Relaxed structures: ZnSnPAs

In ZnSnPAs, one Zn atom in 8 was replaced by Be, Cd or Au. All runs used one cell of 32 atoms, in which the atoms and the lattice relaxed.

ZnSnPAs (I212121), relaxed in r2SCAN+SOC:
{"group": "I2_12_12_1", "cell": {"a": 5.746, "b": 5.769, "c": 11.533}, "sites": [["As", "4a", 0.2215, 0.5, 0.75], ["P", "4b", 0.25, 0.0167, 0.5], ["Sn", "4c", 0, 0.25, 0.1236], ["Zn", "4c", 0, 0.25, 0.6164]]}

Be substituting for Zn in ZnSnPAs (I212121), 1 in 8, relaxed in r2SCAN:
32
Lattice="5.7124 -5.734 0 5.717 5.7386 0 -5.7147 -0.0023 11.4886" pbc="T T T"
P 7.066 -2.7 0.093
P 4.362 -0.163 0.093
Zn 5.716 4.305 1.333
Be 5.714 -1.432 1.356
Sn 2.858 1.435 1.43
Sn 8.573 1.438 1.41
As 4.507 -2.797 2.779
As 6.921 -0.066 2.779
As 1.262 0.001 2.88
As 4.454 2.87 2.88
Sn 2.891 -1.432 4.304
Sn 2.825 4.302 4.304
Zn 5.73 1.394 4.373
Zn -0.014 1.476 4.373
P 1.446 -2.983 5.703
P -1.448 0.114 5.703
P 4.302 0.093 5.758
P 1.413 2.777 5.758
Zn 2.856 -4.301 7.082
Sn -0.001 -1.434 7.113
Zn 2.858 1.435 7.076
Sn 5.714 -1.432 7.219
As 1.594 -0.016 8.597
As 4.121 2.887 8.597
As 4.103 -2.89 8.659
As -4.104 0.022 8.659
Sn -0.007 -4.261 10.091
Sn 0.006 1.393 10.091
Zn -2.817 -1.424 10.184
Zn 2.816 -1.444 10.184
P 4.283 -0.094 11.478
P 1.433 2.965 11.478

Be substituting for Zn in ZnSnPAs (I212121), 1 in 8, relaxed in PBEsol:
32
Lattice="5.6839 -5.7102 0 5.6887 5.715 0 -5.6863 -0.0024 11.4398" pbc="T T T"
P 7.026 -2.678 0.099
P 4.345 -0.174 0.099
Be 5.686 -1.426 1.344
Zn 5.688 4.287 1.319
Sn 2.844 1.429 1.429
Sn 8.53 1.432 1.405
As 4.505 -2.782 2.762
As 6.866 -0.069 2.762
As 1.234 0.001 2.869
As 4.453 2.858 2.869
Sn 2.878 -1.425 4.282
Sn 2.809 4.284 4.282
Zn 5.704 1.383 4.36
Zn -0.017 1.475 4.36
P 1.44 -2.982 5.675
P -1.441 0.126 5.675
P 4.283 0.102 5.735
P 1.405 2.757 5.735
Zn 2.841 -4.283 7.045
Zn 2.844 1.429 7.037
Sn -0.001 -1.428 7.081
Sn 5.686 -1.426 7.197
As 4.061 -2.88 8.626
As -4.063 0.023 8.626
As 1.607 -0.019 8.559
As 4.08 2.878 8.559
Sn -0.008 -4.241 10.046
Sn 0.006 1.384 10.046
Zn -2.799 -1.415 10.151
Zn 2.797 -1.441 10.151
P 4.261 -0.105 11.427
P 1.426 2.963 11.427

Cd substituting for Zn in ZnSnPAs (I212121), 1 in 8, relaxed in r2SCAN:
32
Lattice="5.7787 -5.8075 0 5.7709 5.7998 0 -5.7748 0.0038 11.5854" pbc="T T T"
P 10.108 -0.102 0.01
P 7.214 2.993 0.01
Cd 5.776 -1.455 1.338
Sn 2.886 1.449 1.42
Sn 8.661 1.445 1.445
Zn 5.772 4.349 1.351
As 1.281 -0.001 2.888
As 4.492 2.899 2.888
As 4.442 -2.972 2.995
As 7.109 0.063 2.995
Sn 2.857 -1.453 4.379
Sn 2.916 4.351 4.379
Zn 0.016 1.41 4.479
Zn 5.757 1.488 4.479
P 1.428 -2.98 5.832
P -1.426 0.078 5.832
P 4.315 0.098 5.781
P 1.458 2.8 5.781
Zn 2.89 -4.355 7.141
Zn 2.886 1.449 7.146
Sn 5.776 -1.455 7.172
Sn 0.001 -1.451 7.273
As 4.185 -2.882 8.648
As -4.183 -0.02 8.648
As 1.607 0.016 8.706
As 4.166 2.882 8.706
Sn 0.008 -4.391 10.131
Sn -0.006 1.489 10.131
Zn -2.924 -1.463 10.205
Zn 2.926 -1.439 10.205
P 1.523 -2.876 11.487
P -1.521 -0.025 11.487

Cd substituting for Zn in ZnSnPAs (I212121), 1 in 8, relaxed in PBEsol:
32
Lattice="5.7492 -5.7833 0 5.742 5.7761 0 -5.7456 0.0036 11.5369" pbc="T T T"
P 10.058 -0.111 0.012
P 7.177 2.99 0.012
Cd 5.746 -1.448 1.323
Zn 5.743 4.331 1.337
Sn 2.872 1.443 1.417
Sn 8.617 1.44 1.443
As 1.254 -0.001 2.875
As 4.49 2.888 2.875
As 4.443 -2.96 2.981
As 7.05 0.063 2.981
Sn 2.843 -1.447 4.357
Sn 2.901 4.333 4.357
Zn 0.018 1.402 4.469
Zn 5.726 1.485 4.469
P 1.421 -2.978 5.808
P -1.42 0.088 5.808
P 4.293 0.108 5.756
P 1.451 2.778 5.756
Zn 2.875 -4.337 7.103
Sn 5.746 -1.448 7.144
Zn 2.872 1.443 7.108
Sn 0.001 -1.445 7.247
As 4.143 -2.869 8.612
As -4.141 -0.021 8.612
As 1.619 0.017 8.67
As 4.124 2.869 8.67
Sn 0.008 -4.373 10.086
Sn -0.006 1.483 10.086
Zn -2.911 -1.459 10.17
Zn 2.913 -1.431 10.17
P 1.515 -2.852 11.439
P -1.514 -0.038 11.439

Au substituting for Zn in ZnSnPAs (I212121), 1 in 8, relaxed in r2SCAN:
32
Lattice="5.7417 -5.7711 0 5.7121 5.7418 0 -5.7269 0.0147 11.6552" pbc="T T T"
P 10.03 -0.123 0.006
P 7.143 2.957 0.006
Au 5.731 -1.454 1.306
Sn 2.86 1.432 1.411
Sn 8.587 1.417 1.432
Zn 5.716 4.303 1.363
As 1.275 -0.005 2.906
As 4.444 2.869 2.906
As 4.477 -2.916 2.967
As 6.984 0.009 2.967
Sn 2.856 -1.452 4.396
Sn 2.863 4.315 4.396
Zn 0.016 1.409 4.492
Zn 5.703 1.455 4.492
P 4.282 0.093 5.824
P 1.437 2.771 5.824
P 1.427 -2.971 5.855
P -1.419 0.093 5.855
Zn 2.875 -4.325 7.185
Sn 5.731 -1.454 7.235
Zn 2.86 1.432 7.192
Sn 0.004 -1.439 7.301
As 4.143 -2.873 8.719
As -4.135 -0.005 8.719
As 1.598 0.009 8.759
As 4.121 2.855 8.759
Sn 0.028 -4.327 10.207
Sn -0.021 1.449 10.207
Zn -2.877 -1.439 10.281
Zn 2.884 -1.439 10.281
P 1.463 -2.788 11.616
P -1.455 -0.09 11.616

Au substituting for Zn in ZnSnPAs (I212121), 1 in 8, relaxed in PBEsol:
32
Lattice="5.714 -5.7458 0 5.6868 5.7188 0 -5.7004 0.0135 11.6043" pbc="T T T"
P 9.985 -0.129 0.009
P 7.109 2.955 0.009
Au 5.704 -1.447 1.296
Zn 5.69 4.286 1.35
Sn 2.847 1.426 1.403
Sn 8.547 1.413 1.434
As 1.25 -0.004 2.892
As 4.444 2.857 2.892
As 4.479 -2.9 2.951
As 6.929 0.007 2.951
Sn 2.842 -1.449 4.372
Sn 2.852 4.301 4.372
Zn 0.017 1.402 4.48
Zn 5.677 1.451 4.48
P 1.418 -2.969 5.832
P -1.412 0.103 5.832
P 4.261 0.103 5.796
P 1.433 2.75 5.796
Zn 2.86 -4.306 7.146
Sn 5.704 -1.447 7.202
Zn 2.847 1.426 7.152
Sn 0.003 -1.433 7.275
As 4.103 -2.859 8.68
As -4.096 -0.007 8.68
As 1.611 0.011 8.723
As 4.082 2.842 8.723
Sn 0.03 -4.308 10.162
Zn -2.868 -1.437 10.244
Zn 2.875 -1.429 10.244
Sn -0.023 1.442 10.162
P 1.457 -2.76 11.566
P -1.45 -0.106 11.566

Au substituting for Zn in ZnSnPAs (I212121), 1 in 8, relaxed in r2SCAN+SOC:
32
Lattice="5.741 -5.7686 0 5.713 5.7409 0 -5.727 0.0139 11.645" pbc="T T T"
P 10.03 -0.121 0.006
P 7.144 2.957 0.006
Au 5.73 -1.453 1.305
Sn 2.86 1.432 1.409
Sn 8.587 1.418 1.431
Zn 5.716 4.302 1.362
As 1.276 -0.005 2.904
As 4.444 2.868 2.904
As 4.479 -2.911 2.959
As 6.982 0.006 2.959
Sn 2.857 -1.451 4.391
Sn 2.863 4.315 4.391
Zn 0.016 1.41 4.487
Zn 5.704 1.453 4.487
P 1.427 -2.971 5.848
P -1.42 0.094 5.848
P 4.283 0.093 5.819
P 1.437 2.771 5.819
Zn 2.874 -4.323 7.179
Sn 5.73 -1.453 7.231
Zn 2.86 1.432 7.186
Sn 0.004 -1.439 7.292
As 4.142 -2.873 8.713
As -4.135 -0.004 8.713
As 1.598 0.008 8.751
As 4.122 2.855 8.751
Sn 0.027 -4.324 10.2
Sn -0.02 1.446 10.2
Zn -2.876 -1.439 10.274
Zn 2.883 -1.438 10.274
P 1.459 -2.782 11.611
P -1.452 -0.096 11.611
